Relaxed structures: Rb2CdCl2Br2

One point defect at a time was put into Rb2CdCl2Br2: Br vacancy; Rb vacancy; Cu interstitial. The perfect cell has 35 atoms. Its lattice was held, and the atoms relaxed.

Rb2CdCl2Br2 (I4/mmm), relaxed in r2SCAN+rVV10:
{"group": "I4/mmm", "cell": {"a": 5.197, "c": 16.793}, "sites": [["Br", "4e", 0, 0, 0.1631], ["Cd", "2a", 0, 0, 0], ["Cl", "4c", 0, 0.5, 0], ["Rb", "4e", 0, 0, 0.3649]]}

A neutral Br vacancy in Rb2CdCl2Br2 (I4/mmm), 35-atom cell, spin-polarized, relaxed in r2SCAN:
{"group": "I4", "cell": {"a": 11.738, "c": 16.962}, "sites": [["Br", "2a", 0, 0, 0.7714], ["Br", "8c", 0.0997, 0.7019, 0.9352], ["Br", "8c", 0.1035, 0.705, 0.2654], ["Cd", "2a", 0, 0, 0.6126], ["Cd", "8c", 0.103, 0.7, 0.1005], ["Cl", "4b", 0, 0.5, 0.1036], ["Cl", "8c", 0.0973, 0.2007, 0.1013], ["Cl", "8c", 0.1006, 0.1995, 0.5904], ["Rb", "2a", 0, 0, 0.2292], ["Rb", "2a", 0, 0, 0.9687], ["Rb", "8c", 0.0997, 0.7004, 0.7341], ["Rb", "8c", 0.1064, 0.6818, 0.4661]]}

A neutral Br vacancy in Rb2CdCl2Br2 (I4/mmm), 35-atom cell, spin-polarized, relaxed in PBEsol:
{"group": "I4", "cell": {"a": 11.657, "c": 16.731}, "sites": [["Br", "2a", 0, 0, 0.7747], ["Br", "8c", 0.1, 0.7023, 0.935], ["Br", "8c", 0.1059, 0.7048, 0.2654], ["Cd", "2a", 0, 0, 0.6166], ["Cd", "8c", 0.1045, 0.6995, 0.1004], ["Cl", "4b", 0, 0.5, 0.1039], ["Cl", "8c", 0.0972, 0.2013, 0.1019], ["Cl", "8c", 0.0989, 0.1971, 0.5882], ["Rb", "2a", 0, 0, 0.2284], ["Rb", "2a", 0, 0, 0.9713], ["Rb", "8c", 0.1001, 0.6998, 0.7336], ["Rb", "8c", 0.1077, 0.6796, 0.4662]]}

A neutral Br vacancy in Rb2CdCl2Br2 (I4/mmm), 35-atom cell, spin-polarized, relaxed in r2SCAN+rVV10:
{"group": "I4", "cell": {"a": 11.621, "c": 16.793}, "sites": [["Br", "2a", 0, 0, 0.7707], ["Br", "8c", 0.0994, 0.7031, 0.934], ["Br", "8c", 0.1036, 0.704, 0.2668], ["Cd", "2a", 0, 0, 0.6106], ["Cd", "8c", 0.1026, 0.7001, 0.1006], ["Cl", "4b", 0, 0.5, 0.1035], ["Cl", "8c", 0.0975, 0.2003, 0.1022], ["Cl", "8c", 0.1007, 0.1997, 0.5897], ["Rb", "2a", 0, 0, 0.2321], ["Rb", "2a", 0, 0, 0.9686], ["Rb", "8c", 0.099, 0.7012, 0.7337], ["Rb", "8c", 0.1061, 0.6826, 0.4662]]}

A neutral Rb vacancy in Rb2CdCl2Br2 (I4/mmm), 35-atom cell, spin-polarized, relaxed in r2SCAN:
{"group": "I4", "cell": {"a": 11.738, "c": 16.962}, "sites": [["Br", "2a", 0, 0, 0.4414], ["Br", "2a", 0, 0, 0.7608], ["Br", "8c", 0.1, 0.7042, 0.9399], ["Br", "8c", 0.1046, 0.682, 0.2611], ["Cd", "2a", 0, 0, 0.6009], ["Cd", "8c", 0.0982, 0.7017, 0.1023], ["Cl", "4b", 0, 0.5, 0.094], ["Cl", "8c", 0.097, 0.2009, 0.5982], ["Cl", "8c", 0.1039, 0.2058, 0.1002], ["Rb", "2a", 0, 0, 0.9747], ["Rb", "8c", 0.1003, 0.7013, 0.4638], ["Rb", "8c", 0.1052, 0.6993, 0.7346]]}

A neutral Rb vacancy in Rb2CdCl2Br2 (I4/mmm), 35-atom cell, spin-polarized, relaxed in PBEsol:
{"group": "I4", "cell": {"a": 11.657, "c": 16.731}, "sites": [["Br", "2a", 0, 0, 0.4418], ["Br", "2a", 0, 0, 0.7606], ["Br", "8c", 0.1003, 0.7053, 0.9402], ["Br", "8c", 0.1044, 0.6799, 0.2611], ["Cd", "2a", 0, 0, 0.6008], ["Cd", "8c", 0.0981, 0.7016, 0.1025], ["Cl", "4b", 0, 0.5, 0.0921], ["Cl", "8c", 0.097, 0.2012, 0.5981], ["Cl", "8c", 0.1044, 0.2068, 0.1003], ["Rb", "2a", 0, 0, 0.9767], ["Rb", "8c", 0.1004, 0.7024, 0.4643], ["Rb", "8c", 0.1046, 0.6993, 0.7339]]}

A neutral Rb vacancy in Rb2CdCl2Br2 (I4/mmm), 35-atom cell, spin-polarized, relaxed in r2SCAN+rVV10:
{"group": "I4", "cell": {"a": 11.621, "c": 16.793}, "sites": [["Br", "2a", 0, 0, 0.4392], ["Br", "2a", 0, 0, 0.7622], ["Br", "8c", 0.0997, 0.7037, 0.9385], ["Br", "8c", 0.1046, 0.6823, 0.2627], ["Cd", "2a", 0, 0, 0.6006], ["Cd", "8c", 0.0982, 0.7017, 0.1026], ["Cl", "4b", 0, 0.5, 0.0942], ["Cl", "8c", 0.097, 0.201, 0.5981], ["Cl", "8c", 0.1037, 0.2053, 0.1002], ["Rb", "2a", 0, 0, 0.9731], ["Rb", "8c", 0.1003, 0.7012, 0.4638], ["Rb", "8c", 0.1051, 0.6995, 0.7347]]}

A neutral Cu interstitial in Rb2CdCl2Br2 (I4/mmm), 35-atom cell, spin-polarized, relaxed in r2SCAN:
{"group": "I-4", "cell": {"a": 11.738, "c": 16.962}, "sites": [["Br", "4f", 0, 0.5, 0.586], ["Br", "8g", 0.0762, 0.1648, 0.0779], ["Br", "8g", 0.1049, 0.2035, 0.4169], ["Cd", "2d", 0, 0.5, 0.75], ["Cd", "8g", 0.096, 0.1983, 0.2519], ["Cl", "4e", 0, 0, 0.2578], ["Cl", "8g", 0.0985, 0.7013, 0.755], ["Cl", "8g", 0.1038, 0.6965, 0.2579], ["Cu", "2a", 0, 0, 0], ["Rb", "4f", 0, 0.5, 0.1148], ["Rb", "8g", 0.0938, 0.2013, 0.6149], ["Rb", "8g", 0.1086, 0.2137, 0.8784]]}

A neutral Cu interstitial in Rb2CdCl2Br2 (I4/mmm), 35-atom cell, spin-polarized, relaxed in PBEsol:
{"group": "I-4", "cell": {"a": 11.657, "c": 16.731}, "sites": [["Br", "4f", 0, 0.5, 0.5855], ["Br", "8g", 0.074, 0.1631, 0.0783], ["Br", "8g", 0.1068, 0.2042, 0.4168], ["Cd", "2d", 0, 0.5, 0.75], ["Cd", "8g", 0.0959, 0.1984, 0.2513], ["Cl", "4e", 0, 0, 0.259], ["Cl", "8g", 0.0994, 0.7011, 0.756], ["Cl", "8g", 0.1039, 0.6965, 0.2594], ["Cu", "2a", 0, 0, 0], ["Rb", "4f", 0, 0.5, 0.1155], ["Rb", "8g", 0.0906, 0.2019, 0.6152], ["Rb", "8g", 0.1084, 0.2141, 0.8783]]}

A neutral Cu interstitial in Rb2CdCl2Br2 (I4/mmm), 35-atom cell, spin-polarized, relaxed in r2SCAN+rVV10:
{"group": "I-4", "cell": {"a": 11.621, "c": 16.793}, "sites": [["Br", "4f", 0, 0.5, 0.5846], ["Br", "8g", 0.0778, 0.167, 0.077], ["Br", "8g", 0.104, 0.2026, 0.4178], ["Cd", "2d", 0, 0.5, 0.75], ["Cd", "8g", 0.0964, 0.1984, 0.2515], ["Cl", "4e", 0, 0, 0.2562], ["Cl", "8g", 0.0982, 0.7014, 0.7552], ["Cl", "8g", 0.1033, 0.6968, 0.2574], ["Cu", "2a", 0, 0, 0], ["Rb", "4f", 0, 0.5, 0.1149], ["Rb", "8g", 0.0948, 0.2009, 0.6152], ["Rb", "8g", 0.1091, 0.2136, 0.8783]]}
